Relaxed structures from a DFT study of these cases:
- an O vacancy with added 2 F near the interface of amorphous SiO2 on amorphous InGaZnO4 (model 2)
- an O vacancy near the interface of amorphous SiO2 on amorphous InGaZnO4 (model 2)

They can include metastable forms and reference structures, such as a clean host or a free molecule. Learned potentials proposed many of the starting structures, and made any amorphous part.

A periodic cell (F2Ga20In20O149Si35Zn20, charge +1, net moment 1 μB), relaxed in r2SCAN:
246
Lattice="11 0 0 0 11 0 0 0 26.7144" pbc="T T T"
In 8.367 5.718 0.037
In 0.022 9.036 0.094
Zn 9.018 1.186 0.236
O 6.981 1.419 0.167
O 3.538 9.06 0.165
O 7.246 3.91 0.53
Zn 10.731 3.521 0.61
O 6.714 6.87 0.735
Zn 5.881 0.12 0.943
O 6.813 9.451 0.909
Ga 2.563 10.52 1.125
O 9.737 10.586 1.065
Zn 2.675 7.561 1.235
O 9.771 7.873 1.353
Zn 2.353 2.556 1.696
O 3.961 6.226 1.675
O 4.244 0.049 1.821
O 9.552 2.408 1.798
O 1.454 9.186 1.829
O 1.022 4.075 2.012
O 9.082 5.338 2.059
O 1.634 0.856 2.188
Zn 10.72 6.547 2.335
In 8.468 9.215 2.3
Zn 10.587 0.742 2.483
In 7.905 3.435 2.584
In 5.725 6.641 2.572
O 1.501 6.837 2.929
O 3.506 3.31 2.977
In 2.838 5.242 3.175
O 6.614 2.028 3.415
O 7.469 7.635 3.448
Ga 4.601 10.257 3.486
O 9.025 10.842 3.539
O 6.769 5.067 3.623
Ga 1.628 8.585 3.643
O 3.544 8.763 3.709
In 0.081 3.605 3.798
Ga 8.51 5.982 3.81
O 6.425 10.206 3.751
Zn 4.805 2.398 4.005
O 0.151 1.616 4.241
Zn 1.935 0.84 4.311
O 9.16 4.053 4.387
O 4.45 6.25 4.396
O 10.087 6.722 4.399
O 3.891 0.616 4.52
Ga 7.317 0.706 4.507
O 0.9 10.012 4.629
O 1.554 4.646 5.069
Zn 6.921 8.664 5.119
Zn 10.054 10.993 5.206
Ga 5.747 5.15 5.308
Ga 3.738 7.717 5.429
O 1.806 7.778 5.532
O 4.588 3.639 5.601
O 8.667 1.318 5.677
O 5.061 9.022 5.934
O 8.448 9.53 5.986
Ga 2.778 3.635 6.13
In 0.252 6.33 6.117
O 6.657 6.755 6.104
O 6.221 0.938 6.238
O 2.341 1.821 6.246
In 9.065 3.28 6.419
O 7.064 4.243 6.366
In 4.336 0.051 6.537
Ga 1.115 9.468 6.467
O 0.006 10.988 6.922
O 3.992 6.675 6.997
O 9.563 5.337 7.069
Zn 6.141 2.711 7.179
Ga 7.775 5.833 7.277
O 2.709 9.881 7.258
Zn 7.895 0.468 7.373
Ga 0.897 1.513 7.41
O 10.899 3.047 7.44
O 10.892 8.334 7.438
Zn 5.568 7.757 7.484
Ga 9.069 8.846 7.554
O 2.805 4.133 7.891
O 8.045 2.337 8.128
O 1.065 6.106 8.176
Ga 2.962 5.992 8.333
O 8.206 7.428 8.348
O 4.395 0.635 8.59
O 8.402 10.152 8.723
Zn 0.117 4.472 8.771
Zn 3.327 2.519 8.882
O 5.381 3.034 8.904
O 7.221 5.251 8.995
O 5.429 8.799 9.007
O 1.648 1.455 9.094
Ga 0.669 7.836 9.226
In 3.526 9.731 9.193
O 2.588 7.747 9.512
Ga 5.627 4.657 9.657
O 4.22 5.804 9.734
Ga 8.554 2.761 9.836
Ga 8.721 6.191 9.82
O 0.56 9.615 10.004
Zn 9.857 10.556 9.984
O 9.884 1.511 10.207
O 9.479 4.417 10.155
O 10.321 7.116 10.224
In 6.998 8.911 10.334
In 5.228 1.324 10.479
Ga 0.632 1.992 10.514
O 1.007 3.836 10.722
O 3.76 2.775 10.842
O 7.277 2.264 11.114
Ga 3.72 7.093 11.096
O 3.525 10.647 11.071
O 7.889 7.093 11.218
O 6.145 10.631 11.299
F 6.112 4.85 11.47
O 8.753 9.718 11.461
Ga 2.669 3.933 11.671
O 5.346 7.879 11.778
In 1.579 10.152 11.758
Zn 10.575 4.682 11.925
O 0.921 1.139 12.093
O 3.052 5.697 12.176
O 2.731 8.285 12.224
In 7.747 0.448 12.336
In 9.684 7.959 12.27
O 10.822 6.317 12.829
In 4.399 9.628 12.77
Zn 6.812 3.328 12.87
In 6.707 6.517 12.874
Zn 1.526 7.036 13.17
O 0.311 9.077 13.288
O 6.258 1.587 13.45
O 2.266 3.585 13.405
O 7.973 4.816 13.479
O 10.202 3.503 13.574
F 5.141 3.99 13.646
O 9.122 0.746 13.75
O 2.455 10.457 13.789
In 0.819 2.143 13.909
O 8.191 7.683 13.883
In 3.512 5.064 14.261
O 5.218 6.539 14.347
O 5.501 10.336 14.313
Si 9.056 4.16 14.545
Si 1.147 9.849 14.493
Si 5.607 0.879 14.774
O 0.201 0.077 15.008
O 2.251 6.56 15.043
Si 9.559 0.059 15.118
O 4.188 1.556 15.203
O 8.114 3.084 15.325
Si 8.182 8.2 15.425
O 8.919 9.621 15.394
O 1.633 2.398 15.718
O 9.739 5.034 15.741
Si 5.286 7.355 15.759
O 4.015 8.355 15.811
O 1.405 8.908 15.768
O 6.64 8.184 15.934
O 6.617 1.082 16.049
Si 3.157 2.381 16.124
Si 2.514 7.786 16.095
O 3.787 3.98 16.178
O 9.249 0.973 16.401
Si 7.946 1.918 16.443
O 8.97 7.33 16.517
O 5.064 6.199 16.885
Si 9.349 5.876 17.085
Si 4.595 4.749 17.41
O 3.164 1.893 17.655
O 2.448 7.451 17.66
O 5.855 3.882 17.849
O 7.973 2.513 17.94
O 8.114 5.172 17.862
O 10.509 6.097 18.191
O 0.737 0.746 18.426
Si 7.345 3.891 18.481
O 3.609 4.859 18.657
Si 2.021 1.732 18.78
Si 2.513 7.887 19.218
O 1.406 3.152 19.255
O 9.867 9.738 19.289
O 2.925 9.429 19.453
Si 10.845 0.028 19.588
Si 10.815 6.496 19.742
O 1.074 7.497 19.819
O 2.893 1.049 19.969
O 3.6 7.04 20.044
O 7.344 3.902 20.093
Si 3.773 5.45 20.162
O 9.896 1.104 20.369
O 0.107 5.096 20.526
O 9.644 7.379 20.46
Si 2.54 10.582 20.536
Si 9.278 8.952 20.629
Si 1.257 3.951 20.655
O 5.236 5.253 20.747
O 0.943 10.515 20.677
O 2.644 4.707 21.041
O 7.685 9.025 20.993
Si 6.493 4.47 21.352
Si 9.387 0.56 21.818
O 0.993 2.819 21.785
O 7.766 0.515 21.942
O 9.807 9.943 21.868
O 3.188 10.444 21.983
O 7.369 5.5 22.211
Si 7.234 9.988 22.249
O 5.899 3.268 22.257
O 5.644 9.855 22.347
O 10.044 1.486 22.966
Si 4.392 10.606 23.02
Si 0.468 2.237 23.184
O 4.856 1.114 23.352
O 9.623 4.956 23.394
O 8.877 7.385 23.399
Si 8.275 5.868 23.492
Si 5.311 2.632 23.599
O 7.823 9.69 23.745
O 1.389 1.194 24.046
O 3.962 3.371 24.186
O 0.49 3.463 24.23
O 0.937 6.004 24.292
Si 8.879 8.652 24.406
O 3.894 9.937 24.401
Si 10.785 4.877 24.487
O 6.456 2.784 24.755
O 3.211 7.362 24.826
O 7.531 5.608 24.878
O 10.288 9.222 24.898
Si 2.053 6.376 25.402
Si 4.005 8.67 25.383
O 5.587 8.32 25.464
Si 1.205 1.262 25.665
Si 3.466 3.525 25.712
O 8.181 8.126 25.81
O 2.754 4.96 25.924
O 10.228 4.895 26.038
O 10.785 1.826 26.211
O 2.379 2.363 26.263
O 1.527 10.809 26.302
Si 6.359 2.874 26.37
Si 6.75 8.22 26.547
O 1.298 7.149 26.611
O 4.758 3.165 26.676

A periodic cell (F2Ga20In20O149Si35Zn20), relaxed in r2SCAN:
246
Lattice="11 0 0 0 11 0 0 0 26.7144" pbc="T T T"
O 6.967 1.439 0.144
In 8.387 5.778 0.094
In 10.978 9.019 0.066
Zn 9.005 1.137 0.221
O 3.512 9.041 0.154
O 7.226 3.942 0.53
Zn 10.697 3.5 0.611
O 6.696 6.906 0.735
O 6.783 9.481 0.907
Zn 5.889 0.174 1.005
O 9.725 10.526 0.986
Ga 2.527 10.508 1.097
Zn 2.649 7.551 1.241
O 9.712 7.786 1.282
Zn 2.323 2.539 1.709
O 3.945 6.226 1.677
O 4.208 0.043 1.789
O 9.515 2.382 1.775
O 1.423 9.166 1.81
O 0.992 4.061 2.007
O 1.597 0.835 2.14
O 9.062 5.303 2.079
Zn 10.694 6.532 2.334
In 8.473 9.207 2.266
Zn 10.536 0.71 2.441
In 7.87 3.408 2.574
In 5.704 6.649 2.579
O 3.518 3.312 2.93
O 1.476 6.819 2.925
In 2.826 5.228 3.178
O 6.577 1.964 3.343
O 7.451 7.617 3.452
Ga 4.54 10.244 3.451
O 8.919 10.796 3.537
O 6.728 5.047 3.618
Ga 1.605 8.572 3.632
O 3.51 8.743 3.706
O 6.339 10.153 3.734
In 0.048 3.596 3.795
Ga 8.473 5.956 3.818
Zn 4.789 2.375 3.988
Zn 1.898 0.799 4.223
O 0.159 1.624 4.246
Ga 7.329 0.631 4.426
O 9.122 4.043 4.374
O 4.415 6.252 4.405
O 10.053 6.724 4.378
O 3.825 0.608 4.474
O 0.887 10 4.607
Zn 10.075 0.095 5.146
O 1.538 4.628 5.052
Zn 6.846 8.656 5.106
Ga 5.706 5.129 5.301
Ga 3.694 7.704 5.453
O 1.766 7.768 5.524
O 8.607 1.32 5.634
O 4.541 3.635 5.559
O 5.006 8.994 5.978
Ga 2.75 3.614 6.132
In 0.222 6.337 6.071
O 6.613 6.706 6.12
O 8.273 9.542 6.087
O 6.155 0.894 6.175
O 2.417 1.782 6.34
In 9.021 3.22 6.387
O 7.026 4.2 6.356
In 4.248 0.063 6.501
Ga 1.053 9.474 6.453
O 10.981 10.979 6.93
O 9.508 5.312 7.025
O 3.939 6.665 7.03
Zn 6.158 2.624 7.125
Zn 7.856 0.378 7.292
O 10.931 3.028 7.275
Ga 7.687 5.742 7.312
O 2.656 9.839 7.261
Ga 0.899 1.478 7.425
O 10.82 8.316 7.409
Zn 5.544 7.717 7.493
Ga 8.995 8.782 7.553
O 2.748 4.155 7.883
O 8.027 2.266 8.102
O 1.014 6.118 8.14
Ga 2.92 5.979 8.368
O 8.141 7.354 8.357
Zn 10.935 4.517 8.515
O 4.447 0.465 8.578
O 5.296 2.977 8.775
O 8.323 10.064 8.77
Zn 3.31 2.551 8.851
O 1.694 1.486 9.108
O 7.079 5.218 9.062
O 5.355 8.569 9.14
Ga 0.625 7.803 9.191
In 3.513 9.631 9.168
O 2.545 7.673 9.545
Ga 5.524 4.503 9.731
Ga 8.595 2.655 9.827
O 4.139 5.698 9.833
Ga 8.682 6.134 9.793
O 9.984 1.425 9.918
O 9.503 4.417 9.877
O 0.545 9.576 9.983
Zn 9.829 10.504 9.956
O 10.243 7.158 10.192
In 7.043 8.873 10.268
In 5.211 1.227 10.378
Ga 0.617 1.968 10.513
O 3.914 2.871 10.805
O 7.157 2.009 10.926
O 1.012 3.745 10.925
O 3.485 10.607 11.047
Ga 3.721 7.028 11.151
O 7.86 7.03 11.217
O 6.05 10.482 11.323
O 8.73 9.697 11.491
F 6.065 4.667 11.647
Ga 2.706 3.863 11.687
In 1.561 10.112 11.721
F 9.165 3.003 11.871
Zn 10.495 4.552 11.961
O 5.307 7.752 11.97
O 0.853 1.082 12.103
In 9.676 7.914 12.213
O 2.715 8.246 12.236
O 3.014 5.632 12.275
In 7.581 0.323 12.405
Zn 7.293 3.242 12.654
In 4.412 9.617 12.746
O 10.789 6.25 12.76
In 6.761 6.436 12.894
Zn 1.468 6.998 13.12
O 0.309 9.02 13.27
O 2.624 3.328 13.445
O 6.23 1.888 13.474
O 8.09 4.794 13.588
O 8.935 0.734 13.818
O 2.444 10.454 13.779
In 0.926 2.087 13.916
O 10.477 3.595 13.916
O 8.257 7.596 13.897
O 5.662 10.507 14.139
In 3.414 5.018 14.306
O 5.277 6.131 14.419
Si 1.127 9.828 14.453
Si 5.679 1.016 14.738
Si 9.197 4.207 14.69
O 0.15 0.051 14.936
Si 9.508 0.03 15.121
O 2.124 6.468 15.078
O 4.22 1.515 15.253
Si 8.148 8.163 15.41
O 8.905 9.572 15.396
O 8.27 3.141 15.493
O 3.992 8.184 15.568
Si 5.272 7.195 15.685
O 6.547 8.148 15.718
O 1.409 8.898 15.737
O 1.683 2.382 15.756
O 9.768 5.201 15.843
O 6.667 1.157 16.035
Si 2.485 7.74 16.038
Si 3.204 2.362 16.159
O 3.886 3.957 16.174
O 9.266 0.898 16.454
Si 8.018 1.917 16.507
O 8.755 7.366 16.666
O 5.091 6.211 16.958
Si 9.32 5.957 17.195
Si 4.656 4.731 17.44
O 2.529 7.519 17.624
O 3.214 1.934 17.705
O 5.921 3.88 17.884
O 8.001 2.449 18.031
O 8.198 5.127 18.012
O 10.521 6.255 18.23
O 0.768 0.795 18.426
Si 7.396 3.841 18.564
O 3.632 4.835 18.656
Si 2.043 1.779 18.807
Si 2.584 7.933 19.191
O 1.426 3.2 19.27
O 9.874 9.789 19.281
O 2.992 9.474 19.439
Si 10.866 0.068 19.578
Si 10.868 6.582 19.782
O 1.157 7.547 19.818
O 2.899 1.091 20.004
O 3.675 7.062 19.986
Si 3.808 5.47 20.147
O 7.357 3.831 20.171
O 9.934 1.158 20.358
O 0.14 5.16 20.529
O 9.719 7.46 20.526
Si 2.564 10.604 20.534
Si 9.302 9.022 20.641
O 0.967 10.511 20.642
Si 1.279 4.005 20.671
O 5.273 5.257 20.713
O 2.668 4.767 21.041
O 7.707 9.08 20.983
Si 6.478 4.444 21.389
Si 9.39 0.629 21.803
O 1.008 2.877 21.795
O 7.767 0.571 21.903
O 9.827 10.022 21.862
O 3.198 10.447 21.98
Si 7.245 10.043 22.239
O 5.818 3.256 22.254
O 7.331 5.466 22.268
O 5.656 9.891 22.336
O 10.03 1.565 22.946
Si 4.393 10.606 23.032
Si 0.467 2.284 23.19
O 4.843 1.11 23.39
O 9.614 5.001 23.408
O 8.783 7.417 23.368
Si 8.249 5.885 23.529
Si 5.274 2.637 23.623
O 7.851 9.763 23.725
O 1.375 1.219 24.026
O 3.922 3.372 24.19
O 0.482 3.498 24.238
O 0.928 6.022 24.282
Si 8.862 8.675 24.389
O 3.876 9.915 24.385
Si 10.771 4.906 24.507
O 6.437 2.826 24.748
O 3.209 7.347 24.809
O 10.309 9.159 24.836
O 7.545 5.636 24.93
Si 2.043 6.38 25.399
O 5.573 8.325 25.449
Si 3.99 8.657 25.381
Si 1.191 1.26 25.654
Si 3.441 3.526 25.725
O 8.15 8.194 25.793
O 2.732 4.962 25.925
O 10.224 4.911 26.053
O 10.767 1.822 26.183
O 2.36 2.36 26.255
O 1.524 10.8 26.254
Si 6.351 2.903 26.371
Si 6.727 8.255 26.547
O 1.288 7.152 26.6
O 4.744 3.174 26.668

A periodic cell (F2Ga20In20O149Si35Zn20), relaxed in HSE06:
246
Lattice="11 0 0 0 11 0 0 0 26.7144" pbc="T T T"
In 8.338 5.668 0.037
O 6.949 1.387 0.13
In 10.998 9.041 0.081
O 3.536 9.063 0.128
Zn 9.01 1.143 0.206
O 7.228 3.877 0.523
Zn 10.707 3.506 0.62
O 6.722 6.853 0.727
Zn 5.875 0.079 0.936
O 6.823 9.424 0.908
O 9.748 10.555 0.989
Ga 2.549 10.53 1.107
Zn 2.684 7.574 1.226
O 9.792 7.869 1.362
Zn 2.337 2.582 1.722
O 3.987 6.269 1.71
O 4.233 0.024 1.806
O 9.499 2.39 1.75
O 1.469 9.18 1.811
O 0.982 4.077 2.028
O 9.057 5.327 2.047
O 1.635 0.865 2.151
Zn 10.733 6.533 2.323
In 8.517 9.244 2.275
Zn 10.556 0.757 2.434
In 7.908 3.428 2.597
In 5.753 6.664 2.588
O 1.513 6.836 2.94
O 3.512 3.354 2.972
In 2.875 5.277 3.204
O 6.61 2.035 3.408
O 7.48 7.649 3.446
Ga 4.563 10.277 3.49
O 8.932 10.832 3.544
O 6.773 5.082 3.636
Ga 1.634 8.592 3.635
O 3.53 8.774 3.728
In 0.101 3.634 3.84
Ga 8.51 5.991 3.791
O 6.362 10.206 3.765
Zn 4.805 2.416 4.015
Zn 1.914 0.819 4.242
O 0.172 1.657 4.239
Ga 7.362 0.676 4.437
O 9.166 4.057 4.377
O 4.46 6.279 4.416
O 10.091 6.698 4.399
O 3.854 0.641 4.511
O 0.92 10.015 4.615
O 1.563 4.66 5.092
Zn 6.892 8.698 5.111
Zn 10.089 0.121 5.151
Ga 5.755 5.165 5.32
Ga 3.721 7.738 5.449
O 1.788 7.792 5.545
O 4.58 3.679 5.591
O 8.624 1.358 5.663
O 5.028 9.036 5.961
In 0.252 6.358 6.112
O 6.65 6.748 6.131
O 8.32 9.569 6.101
O 6.172 0.948 6.247
Ga 2.79 3.65 6.153
O 2.382 1.841 6.319
In 9.037 3.262 6.405
O 7.064 4.244 6.39
In 4.295 0.09 6.533
Ga 1.097 9.502 6.463
O 0.01 0.003 6.919
O 3.964 6.706 7.023
O 9.569 5.327 7.075
Zn 6.17 2.686 7.206
Zn 7.868 0.404 7.304
Ga 7.774 5.825 7.291
O 2.696 9.896 7.274
Ga 0.896 1.517 7.416
O 10.875 3.038 7.413
Zn 5.557 7.776 7.482
O 10.874 8.356 7.451
Ga 9.05 8.851 7.585
O 2.815 4.161 7.907
O 8.049 2.303 8.142
O 1.045 6.125 8.175
Ga 2.941 6.008 8.349
O 8.223 7.406 8.36
O 4.381 0.631 8.612
Zn 10.996 4.522 8.671
O 8.38 10.136 8.782
Zn 3.297 2.531 8.894
O 5.377 3.043 8.924
O 7.2 5.266 9.015
O 5.425 8.771 9.047
O 1.613 1.488 9.117
Ga 0.648 7.849 9.233
In 3.541 9.721 9.184
O 2.565 7.755 9.534
Ga 5.607 4.671 9.664
Ga 8.547 2.752 9.834
O 4.198 5.81 9.758
Ga 8.698 6.208 9.837
O 0.525 9.608 10.05
Zn 9.838 10.573 10.009
O 9.466 4.424 10.14
O 10.308 7.12 10.243
O 9.871 1.523 10.265
In 7.01 8.954 10.328
In 5.233 1.342 10.447
Ga 0.618 2.009 10.546
O 1.003 3.828 10.805
O 3.761 2.768 10.862
O 7.274 2.272 11.129
Ga 3.706 7.095 11.117
O 3.507 10.608 11.069
O 7.874 7.12 11.233
O 6.136 10.661 11.292
F 6.099 4.867 11.486
O 8.731 9.729 11.503
Ga 2.672 3.921 11.699
O 5.325 7.88 11.816
In 1.575 10.152 11.764
Zn 10.574 4.701 11.922
O 0.92 1.138 12.119
O 3.049 5.691 12.202
O 2.716 8.28 12.245
In 7.73 0.463 12.342
In 9.673 7.973 12.273
O 10.798 6.334 12.838
In 4.388 9.631 12.755
Zn 6.804 3.336 12.867
In 6.706 6.538 12.885
Zn 1.507 7.041 13.184
O 0.303 9.078 13.301
O 2.313 3.574 13.445
O 6.263 1.594 13.471
O 7.973 4.812 13.508
O 10.209 3.497 13.594
F 5.164 4.01 13.696
O 9.072 0.707 13.788
O 2.443 10.457 13.792
In 0.841 2.16 13.913
O 8.185 7.685 13.905
In 3.524 5.081 14.265
O 5.469 10.347 14.303
O 5.234 6.545 14.373
Si 1.139 9.853 14.494
Si 9.059 4.147 14.558
Si 5.603 0.878 14.777
O 0.19 0.073 15.015
Si 9.552 0.037 15.14
O 2.264 6.566 15.053
O 4.194 1.565 15.218
O 8.133 3.07 15.35
Si 8.18 8.187 15.447
O 8.946 9.59 15.441
O 1.638 2.384 15.73
O 9.746 5.018 15.755
Si 5.292 7.36 15.779
O 4.022 8.356 15.837
O 1.414 8.912 15.768
O 6.641 8.194 15.959
O 6.613 1.065 16.053
Si 3.162 2.391 16.128
Si 2.52 7.793 16.097
O 3.782 3.991 16.189
O 9.238 0.944 16.426
Si 7.942 1.895 16.45
O 8.943 7.295 16.536
O 5.07 6.204 16.902
Si 9.355 5.853 17.096
Si 4.602 4.751 17.412
O 3.177 1.907 17.66
O 2.443 7.45 17.66
O 5.866 3.885 17.834
O 8.145 5.133 17.891
O 7.952 2.48 17.951
O 10.522 6.097 18.186
O 0.759 0.753 18.422
Si 7.344 3.866 18.485
O 3.63 4.856 18.669
Si 2.037 1.736 18.78
Si 2.524 7.884 19.213
O 1.423 3.151 19.263
O 9.889 9.745 19.264
O 2.936 9.424 19.438
Si 10.864 0.03 19.575
Si 10.827 6.497 19.734
O 1.092 7.487 19.82
O 2.912 1.043 19.959
O 3.616 7.044 20.036
O 7.32 3.876 20.093
Si 3.781 5.455 20.168
O 9.915 1.106 20.347
O 9.662 7.392 20.437
O 0.112 5.096 20.515
Si 2.558 10.576 20.52
Si 9.295 8.963 20.601
Si 1.263 3.957 20.656
O 0.962 10.514 20.66
O 5.234 5.255 20.767
O 2.642 4.724 21.038
O 7.705 9.037 20.959
Si 6.482 4.448 21.357
Si 9.402 0.564 21.793
O 0.998 2.832 21.784
O 9.822 9.952 21.833
O 7.784 0.516 21.91
O 3.216 10.427 21.957
O 5.882 3.243 22.245
O 7.369 5.461 22.212
Si 7.263 9.989 22.226
O 5.675 9.857 22.317
O 10.05 1.492 22.938
Si 4.417 10.588 22.998
Si 0.467 2.246 23.179
O 4.862 1.095 23.34
O 9.625 4.972 23.396
O 8.827 7.378 23.367
Si 8.264 5.857 23.491
Si 5.305 2.615 23.594
O 7.859 9.698 23.715
O 1.386 1.208 24.034
O 3.956 3.351 24.168
O 0.471 3.47 24.218
O 0.941 5.993 24.291
Si 8.884 8.632 24.389
O 3.925 9.904 24.363
Si 10.778 4.882 24.494
O 6.448 2.776 24.741
O 3.219 7.352 24.796
O 7.527 5.596 24.873
O 10.313 9.141 24.86
Si 2.065 6.375 25.389
Si 4.016 8.652 25.365
O 5.593 8.297 25.466
Si 1.208 1.275 25.657
Si 3.466 3.52 25.695
O 8.177 8.126 25.788
O 2.781 4.965 25.898
O 10.213 4.894 26.035
O 10.789 1.833 26.189
O 2.373 2.38 26.243
O 1.544 10.823 26.27
Si 6.348 2.847 26.36
Si 6.76 8.202 26.545
O 1.321 7.143 26.597
O 4.752 3.154 26.651
